Relaxed structures: C2/c LaNbO4(110) on P3221 SiO2(01-11)

2 cells of LaNbO4(110) on 2 of SiO2(01-11), with [1-12] along [1-213]; the film is strained by +4.9% and −3.9% in the plane and +0.2% along its normal. The learned potential PET-MAD placed the film on the substrate, for up to three pairs of terminations. DFT then relaxed up to 6 Å on each side of the interface, with the rest of the substrate held and the rest of the film rigid, and the same atoms of each slab alone.

The strained slab of C2/c LaNbO4(110) alone (16 La, 16 Nb and 64 O atoms), relaxed in r2SCAN+rVV10:
96
Lattice="-2.437 6.8404 0 -9.748 0 0 0 0 33.6" pbc="T T F"
O -1.764 3.732 7.239
O -5.407 0.251 7.438
La -11.573 6.227 7.716
La -5.908 2.638 7.77
O -1.429 0.711 7.919
O -8.366 1.503 8.109
O -7.868 3.943 8.197
O -5.603 5.184 8.39
Nb -1.93 2.408 8.482
Nb -7.816 5.759 8.704
O -3.765 2.427 8.907
O -9.684 5.827 9.08
O -2.816 5.393 9.59
O -6.458 2.198 9.857
Nb -8.368 2.346 9.851
O -10.548 2.87 9.942
Nb -4.645 5.743 9.91
O -7.061 6.315 10.364
O -2.263 0.574 10.82
O -8.74 0.902 10.953
O -8.454 3.887 11.01
O -4.96 4.401 11.121
La -4.487 1.817 11.226
La -10.565 5.209 11.206
La -0.779 1.406 12.53
La -6.902 4.829 12.525
O -6.418 2.273 12.626
O -2.762 5.693 12.626
O -3.096 2.622 13.023
O -9.188 6.042 13.023
O -4.45 0.375 13.357
O -10.542 3.795 13.357
Nb -6.787 0.933 13.851
Nb -3.131 4.353 13.851
O -8.593 1.262 14.114
O -4.937 4.682 14.114
O -1.726 0.713 14.637
O -7.818 4.133 14.637
Nb -3.533 1.031 14.901
Nb -9.626 4.451 14.901
O -5.869 1.588 15.397
O -2.214 5.008 15.397
O -3.572 2.764 15.726
O -9.664 6.184 15.726
O -9.988 3.115 16.129
O -6.332 6.535 16.129
La -9.54 0.545 16.218
La -5.885 3.965 16.218
La -5.818 0.162 17.532
La -2.162 3.582 17.532
O -1.707 1.013 17.626
O -7.8 4.433 17.626
O -8.133 1.362 18.023
O -4.478 4.782 18.023
O -5.832 2.535 18.356
O -2.176 5.955 18.356
Nb -8.169 3.094 18.851
Nb -4.513 6.514 18.851
O -3.882 0.003 19.114
O -9.975 3.423 19.114
O -3.107 2.874 19.637
O -9.2 6.294 19.637
Nb -4.915 3.191 19.9
Nb -11.008 6.612 19.9
O -1.159 0.329 20.396
O -7.251 3.749 20.396
O -8.609 1.504 20.726
O -4.953 4.925 20.726
O -5.277 1.855 21.129
O -11.37 5.275 21.129
La -1.174 2.706 21.217
La -7.266 6.126 21.217
La -7.234 2.334 22.522
La -3.579 5.754 22.522
O -3.064 3.183 22.653
O -9.157 6.603 22.653
O -3.3 0.171 22.817
O -9.392 3.591 22.817
O -1.104 1.281 23.587
O -7.197 4.701 23.587
Nb -3.413 1.81 23.827
Nb -9.505 5.23 23.827
O -5.288 2.01 24.026
O -11.38 5.43 24.026
O -8.013 1.685 24.736
O -4.358 5.105 24.736
Nb -9.848 1.733 25.135
Nb -6.192 5.153 25.135
O -2.914 2.519 25.487
O -9.006 5.939 25.487
O -4.044 0.052 25.719
O -10.136 3.472 25.719
La -6.039 1.311 26.008
La -2.384 4.731 26.008
O -0.199 0.382 26.364
O -6.291 3.802 26.364
